Relaxed structures from a DFT study of these cases:
- W on Ga's site with added H near the interface of amorphous HfO2 on amorphous InGa3Zn2O8
- W on Ga's site near the interface of amorphous HfO2 on amorphous InGa3Zn2O8

They can include metastable forms and reference structures, such as a clean host or a free molecule. Learned potentials proposed many of the starting structures, and made any amorphous part.

A periodic cell (Ga29HHf40In10O160WZn20, charge +3, net moment 1 μB), relaxed in HSE06:
261
Lattice="11 0 0 0 11 0 0 0 25.96" pbc="T T T"
O 6.266 8.445 0.003
Ga 0.86 4.92 0.138
O 0.637 1.486 0.54
Ga 1.805 9.437 0.592
O 4.416 10.986 0.658
O 4.515 5.765 0.799
O 10.282 5.899 0.917
O 0.434 8.21 0.866
O 3.419 8.496 0.928
Zn 4.854 1.891 0.982
In 9.725 2.453 1.076
O 7.767 9.977 1.284
O 1.832 5.645 1.585
Zn 7.327 0.841 1.737
O 7.205 5.858 1.729
Zn 7.125 7.99 1.759
In 9.813 9.822 1.881
O 1.044 10.438 1.979
O 3.227 2.019 2.13
Zn 5.689 4.612 2.106
Ga 4.561 9.814 2.108
Ga 1.452 1.363 2.241
O 6.245 2.673 2.152
Ga 0.496 6.852 2.238
Zn 2.693 3.907 2.324
O 9.048 7.801 2.367
O 9.367 0.893 2.501
O 8.979 3.735 2.534
Ga 8.93 5.619 2.537
In 3.459 6.844 2.488
O 0.865 3.194 2.631
O 5.294 8.129 2.813
O 5.84 0.083 3.027
O 1.699 7.898 3.174
O 4.052 4.852 3.387
O 10.625 5.857 3.538
O 3.372 10.215 3.458
Zn 7.599 2.919 3.593
Zn 4.098 1.061 3.703
Ga 1.53 9.713 3.717
O 10.308 9.651 4.045
O 1.172 0.788 4.099
Ga 0.296 4.21 4.055
O 8.254 6.034 4.317
In 10.104 0.85 4.537
In 9.127 7.921 4.518
Ga 6.801 10.663 4.52
Ga 5.553 7.888 4.655
O 7.191 8.896 4.706
O 3.627 7.004 4.764
O 8.072 0.975 4.993
O 10.339 3.056 5.128
O 6.668 3.563 5.092
O 1.639 4.938 5.214
Ga 3.506 5.149 5.197
O 3.634 2.02 5.252
Ga 7.279 5.185 5.576
O 5.942 6.42 5.647
O 1.687 9.417 5.575
O 5.906 0.278 6.01
In 1.926 1.171 6.043
Ga 2.919 8.172 5.99
Zn 5.118 2.853 6.115
O 4.692 8.761 6.271
O 10.084 7.608 6.431
O 10.806 0.289 6.558
Zn 0.836 6.102 6.583
Zn 0.032 9.319 6.62
Ga 7.509 1.125 6.807
O 4.177 4.49 6.787
Ga 10.488 3.406 6.93
Ga 4.788 10.396 7.14
O 7.968 5.219 7.307
Zn 5.824 7.288 7.326
O 1.037 2.505 7.392
O 2.091 7.344 7.417
O 3.055 10.982 7.409
O 6.337 2.316 7.591
O 9.117 2.309 7.624
O 10.588 5.106 7.626
Ga 9.15 6.615 7.778
O 8.35 10.78 7.846
O 7.537 7.778 8.091
Ga 9.975 0.641 8.231
In 7.655 3.605 8.66
Ga 4.265 4.565 8.684
O 4.63 6.702 8.671
O 0.306 9.815 8.68
O 5.8 10.386 8.661
Ga 7.452 9.442 8.87
Ga 2.173 10.211 8.853
Zn 1.929 2.492 8.999
Zn 5.484 1.495 9.241
O 3.853 2.752 9.172
Ga 2.813 7.229 9.172
O 3.482 9.049 9.383
H 0.303 5.206 9.492
O 9.835 7.072 9.486
O 5.975 4.582 9.582
O 2.78 5.368 9.59
O 1.997 0.6 9.999
Ga 10.636 8.663 10.033
O 9.95 1.034 10.12
O 7.204 1.974 10.115
In 6.048 6.583 10.19
O 8.838 4.141 10.34
O 8.789 9.508 10.315
O 1.41 7.852 10.381
O 0.298 5.248 10.466
O 6.335 8.688 10.492
Ga 4.765 9.771 10.597
O 4.85 0.574 10.84
O 1.313 2.968 10.801
Ga 8.251 0.749 11.009
Zn 0.56 0.186 11.134
W 9.506 5.822 11.143
Ga 2.067 4.7 11.171
O 7.905 6.601 11.193
In 3.319 1.822 11.271
Zn 7.316 3.351 11.602
In 10.355 2.769 11.655
Ga 7.734 8.864 11.774
O 3.544 3.782 11.89
O 4.976 6.504 11.95
O 0.047 9.413 11.866
Ga 1.242 7.835 12.229
O 4.321 9.177 12.291
O 7.411 10.647 12.287
O 8.402 1.938 12.504
O 10.574 6.882 12.474
O 9.732 4.552 12.585
Ga 4.755 4.865 12.602
O 2.042 6.044 12.667
O 10.957 1.065 12.758
O 2.721 0.815 12.978
O 6.309 4.011 13.051
Zn 5.543 7.961 13.165
O 0.963 3.505 13.42
O 7.5 8.001 13.359
Zn 10.305 10.302 13.459
Zn 3.36 10.081 13.582
Hf 0.324 5.335 13.744
O 1.949 8.35 13.941
Hf 7.286 0.783 14.082
Hf 1.399 1.705 14.161
O 4.284 5.123 14.449
Zn 8.235 6.719 14.635
Hf 3.142 6.832 14.726
O 8.839 10.669 14.686
O 5.576 1.938 14.798
O 4.862 7.846 14.985
Hf 5.755 3.923 15.11
O 9.83 5.572 15.092
O 0.488 10.83 15.085
O 6.04 10.534 15.244
O 8.329 2.144 15.324
O 1.551 5.662 15.363
O 3.187 10.376 15.483
O 2.822 2.209 15.562
O 7.358 5.019 15.587
O 0.091 2.302 15.707
Hf 9.173 3.889 16.04
Hf 9.817 0.8 16.093
Hf 4.51 0.796 16.184
Hf 1.483 9.417 16.203
O 7.834 7.71 16.258
Hf 6.108 8.826 16.44
O 2.635 7.61 16.607
O 10.897 7.944 16.67
O 5.439 4.002 17.086
O 10.974 4.215 17.114
Hf 1.766 2.964 17.164
Hf 0.852 6.226 17.234
O 10.101 10.342 17.47
O 5.905 1.212 17.598
O 5.425 7.211 17.637
O 9.473 1.881 17.838
O 8.45 4.308 17.782
Hf 9.085 8.438 17.758
O 4.824 9.784 17.769
O 3.452 1.872 17.924
Hf 6.813 5.657 17.86
O 7.439 9.673 17.863
O 2.064 10.063 17.905
O 2.233 4.783 18.06
O 0.973 1.747 18.514
Hf 3.658 8.081 18.471
Hf 5.242 2.841 18.818
O 8.23 6.829 18.755
Hf 10.114 3.667 19.015
O 10.791 5.745 18.989
O 1.653 7.459 18.964
Hf 10.095 0.444 19.209
Hf 6.426 10.986 19.214
Hf 2.681 0.483 19.352
O 6.102 4.76 19.477
O 10.14 8.407 19.525
O 3.817 6.466 19.725
O 6.902 2.099 19.781
O 4.63 0.935 19.98
Hf 1.804 5.592 20.02
O 3.277 9.435 20.063
O 8.38 10.81 20.062
O 0.763 10.79 20.183
O 8.896 4.524 20.334
O 9.913 2.065 20.446
O 0.773 3.854 20.366
O 4.187 3.458 20.463
Hf 9.465 6.515 20.512
Hf 0.928 8.774 20.531
O 6.135 9.765 20.88
O 2.369 1.582 21.124
Hf 4.749 5.345 21.235
Hf 7.544 3.298 21.285
O 0.437 6.798 21.301
O 8.053 7.703 21.343
Hf 0.569 2.227 21.592
O 2.671 5.603 21.816
Hf 8.076 9.65 21.779
Hf 4.379 9.069 21.892
O 10.276 9.441 21.91
Hf 4.207 2.032 22.035
O 6.641 4.949 22.022
O 5.279 7.206 22.043
O 2.297 8.469 22.114
O 6.219 2.179 22.498
O 9.14 5.777 22.54
O 4.257 10.985 22.537
O 8.707 2.827 22.878
O 4.256 3.995 22.924
Hf 7.224 6.73 22.997
Hf 1.665 6.821 23.121
O 0.532 3.44 23.161
O 0.431 0.939 23.29
O 7.112 8.781 23.434
O 8.664 10.774 23.433
Hf 10.632 10.157 23.717
Hf 9.707 4.344 23.82
O 3.192 1.75 24.022
O 0.408 8.269 24.013
O 4.227 8.944 24.04
Hf 7.116 2.245 24.403
O 0.296 5.829 24.473
O 5.779 5.993 24.511
O 3.102 6.372 24.458
Hf 3.969 10.894 24.582
O 6.114 0.362 24.666
Hf 1.308 2.163 24.746
Hf 4.163 4.511 24.803
O 8.406 6.789 24.783
O 8.061 4.005 24.983
Hf 7.503 9.962 25.123
O 1.958 10.466 25.055
O 5.455 3.043 25.401
Hf 10.187 7.406 25.386
Hf 4.617 7.493 25.408
O 9.589 9.454 25.431
O 10.686 3.533 25.53
O 2.349 3.833 25.54
Zn 7.255 5.528 25.818
O 8.219 1.364 25.897

A periodic cell (Ga30Hf40In10O160Zn20), relaxed in r2SCAN:
260
Lattice="11 0 0 0 11 0 0 0 25.96" pbc="T T T"
O 6.237 8.417 0.001
Ga 0.836 4.902 0.128
O 0.621 1.458 0.512
Ga 1.786 9.415 0.567
O 4.36 10.962 0.648
O 4.497 5.744 0.78
O 10.265 5.877 0.912
O 0.402 8.196 0.858
O 3.395 8.469 0.912
Zn 4.84 1.861 0.954
In 9.7 2.44 1.062
O 7.718 9.959 1.294
O 1.817 5.628 1.58
Zn 7.303 0.839 1.725
O 7.178 5.843 1.725
Zn 7.092 7.969 1.755
In 9.797 9.802 1.837
O 1.058 10.423 1.96
O 3.221 2.003 2.119
O 6.232 2.637 2.124
Zn 5.689 4.575 2.091
Ga 4.532 9.795 2.104
Ga 1.44 1.343 2.22
Ga 0.466 6.83 2.238
Zn 2.687 3.891 2.292
O 9.015 7.768 2.362
O 9.35 0.869 2.471
O 8.913 3.705 2.519
In 3.446 6.826 2.473
O 0.844 3.179 2.588
Ga 8.895 5.586 2.562
O 5.273 8.108 2.81
O 5.804 0.08 3.006
O 1.672 7.882 3.166
O 4.079 4.824 3.344
O 10.607 5.814 3.535
O 3.361 10.191 3.479
Zn 7.568 2.871 3.618
Zn 4.085 1.053 3.712
Ga 1.501 9.695 3.726
O 10.306 9.65 3.993
O 1.171 0.761 4.087
Ga 0.32 4.185 4.056
O 8.215 5.996 4.336
In 10.082 0.809 4.525
In 9.079 7.923 4.508
Ga 6.772 10.669 4.503
O 3.606 6.974 4.746
Ga 5.516 7.872 4.671
O 7.141 8.897 4.686
O 8.03 1.007 4.961
O 10.302 2.982 5.029
O 6.551 3.578 5.033
O 3.606 2.062 5.224
O 1.721 4.829 5.173
Ga 3.579 5.101 5.16
Ga 7.249 5.138 5.617
O 1.649 9.367 5.588
O 5.92 6.401 5.673
O 5.865 0.276 5.982
In 1.907 1.181 6.047
Ga 2.863 8.104 6.009
Zn 5.052 2.871 6.173
O 4.645 8.715 6.281
O 9.842 7.8 6.429
O 10.82 0.321 6.585
Zn 0.008 9.311 6.669
Ga 7.471 1.128 6.822
Ga 10.406 3.333 6.833
O 4.121 4.538 6.839
Zn 1.21 5.711 6.867
Ga 4.782 10.364 7.121
O 1.072 2.649 7.291
O 10.509 5.091 7.268
O 7.933 5.116 7.352
Zn 5.718 7.221 7.374
O 3.07 10.993 7.394
O 2.148 7.25 7.483
O 6.296 2.344 7.554
O 9.077 2.281 7.601
Ga 9.157 6.55 7.636
O 8.343 10.697 7.725
O 7.451 7.635 8.177
Ga 9.905 0.612 8.262
O 0.431 9.722 8.624
O 5.781 10.313 8.632
In 7.651 3.52 8.847
Ga 4.261 4.646 8.791
O 4.62 6.684 8.816
Ga 7.487 9.387 8.845
Zn 1.908 2.609 8.935
Ga 2.213 10.276 8.882
O 3.858 2.804 9.148
Zn 5.477 1.479 9.208
O 10.14 6.871 9.209
Ga 2.8 7.253 9.323
O 3.44 9.062 9.498
O 6.003 4.594 9.605
O 2.631 5.398 9.64
O 7.318 1.673 9.796
O 1.958 0.711 9.945
Ga 10.727 8.57 9.941
O 9.996 1.006 10.095
O 8.975 9.256 10.085
In 6.327 6.602 10.165
O 6.465 8.778 10.503
O 8.946 4.05 10.567
Ga 9.651 5.811 10.636
O 1.338 7.747 10.567
Ga 4.852 9.79 10.613
O 1.359 3.113 10.696
O 4.834 0.617 10.809
Ga 8.308 0.916 11.062
Zn 0.57 0.26 11.167
In 3.317 1.932 11.228
O 8.172 6.707 11.198
Ga 2.004 4.833 11.326
O 0.092 5.223 11.608
Ga 8.012 8.664 11.66
In 10.55 3.038 11.769
O 3.578 3.906 11.858
O 5.1 6.606 11.868
O 0.049 9.497 11.87
O 4.492 9.294 12.346
O 8.044 10.525 12.264
Zn 7.974 3.933 12.397
Ga 4.814 4.987 12.548
Ga 1.084 7.958 12.471
O 7.995 1.981 12.571
O 10.799 1.193 12.742
O 2.605 0.795 12.843
O 2.109 6.241 12.825
O 6.323 4.191 13.152
Zn 5.676 8.001 13.168
Zn 9.939 10.39 13.227
O 1.135 3.526 13.337
O 10.541 7.242 13.327
O 7.585 8.131 13.367
O 9.516 4.192 13.64
Zn 3.377 10.128 13.556
Hf 0.241 5.373 13.802
Hf 7.306 0.822 14.137
Hf 1.383 1.715 14.133
O 2.022 8.543 14.057
O 4.277 5.176 14.414
Zn 8.896 7.299 14.513
Hf 3.142 6.851 14.695
O 5.574 1.991 14.771
O 8.823 10.653 14.799
O 4.885 7.877 14.953
Hf 5.721 3.987 15.12
O 0.508 10.905 15.099
O 1.631 5.567 15.344
O 6.013 10.553 15.256
O 8.3 2.108 15.38
O 2.821 2.243 15.507
O 3.229 10.464 15.463
O 0.053 2.363 15.626
O 10.084 5.812 15.563
O 7.344 4.997 15.671
Hf 9.183 3.968 15.855
Hf 9.849 0.812 16.107
Hf 4.513 0.858 16.135
O 7.944 7.813 16.145
Hf 1.497 9.441 16.11
Hf 6.148 8.798 16.377
O 2.634 7.606 16.589
O 10.938 8.045 16.659
Hf 1.758 2.972 17.123
O 5.363 4.004 17.108
O 10.96 4.106 17.142
Hf 0.684 6.172 17.053
O 10.129 10.339 17.49
O 5.909 1.198 17.59
O 5.474 7.169 17.563
O 8.464 4.242 17.742
Hf 9.107 8.464 17.72
Hf 6.852 5.587 17.808
O 4.89 9.721 17.827
O 9.458 1.804 17.897
O 3.458 1.874 17.889
O 7.463 9.673 17.856
O 2.139 10.047 17.857
O 2.193 4.788 18.007
Hf 3.661 8.067 18.392
O 0.993 1.714 18.476
O 8.236 6.823 18.692
Hf 5.237 2.818 18.797
Hf 10.05 3.615 18.948
O 10.759 5.755 18.93
O 1.647 7.494 18.98
Hf 10.061 0.383 19.237
Hf 6.39 10.931 19.17
Hf 2.655 0.464 19.287
O 6.143 4.706 19.485
O 10.122 8.424 19.53
O 3.835 6.434 19.647
O 6.891 2.069 19.777
Hf 1.775 5.596 19.901
O 4.601 0.914 19.969
O 3.257 9.404 20.06
O 8.331 10.784 20.077
O 0.774 10.759 20.163
O 0.745 3.862 20.33
O 8.88 4.517 20.323
O 4.161 3.443 20.431
O 9.892 2.035 20.456
Hf 9.452 6.512 20.452
Hf 0.956 8.749 20.485
O 6.101 9.737 20.882
O 2.343 1.571 21.108
Hf 7.516 3.302 21.237
Hf 4.719 5.336 21.175
O 0.393 6.791 21.281
O 8.021 7.686 21.317
Hf 0.557 2.261 21.55
O 2.646 5.606 21.736
Hf 8.045 9.637 21.774
Hf 4.348 9.052 21.85
O 10.216 9.464 21.907
Hf 4.18 2.008 21.986
O 6.601 4.932 22.023
O 5.25 7.189 22.024
O 2.269 8.456 22.128
O 6.189 2.158 22.482
O 9.113 5.768 22.53
O 4.221 10.966 22.52
O 8.673 2.823 22.862
O 4.205 3.976 22.895
Hf 7.203 6.706 22.969
O 0.51 3.454 23.148
Hf 1.627 6.786 23.063
O 0.393 0.94 23.271
O 7.098 8.752 23.448
O 8.612 10.785 23.445
Hf 10.596 10.157 23.701
Hf 9.671 4.335 23.801
O 3.162 1.735 24.014
O 0.357 8.248 23.982
O 4.21 8.926 24.028
Hf 7.104 2.216 24.364
O 3.074 6.345 24.418
O 0.275 5.813 24.464
O 5.759 5.965 24.496
Hf 3.934 10.874 24.556
O 6.069 0.341 24.66
Hf 1.277 2.149 24.715
Hf 4.138 4.482 24.771
O 8.382 6.747 24.782
O 8.034 3.974 24.99
O 1.916 10.427 25.015
Hf 7.466 9.952 25.123
O 5.437 3.017 25.375
Hf 10.161 7.385 25.366
Hf 4.59 7.465 25.376
O 9.556 9.443 25.439
O 10.659 3.517 25.515
O 2.328 3.817 25.537
Zn 7.218 5.5 25.813
O 8.195 1.318 25.873
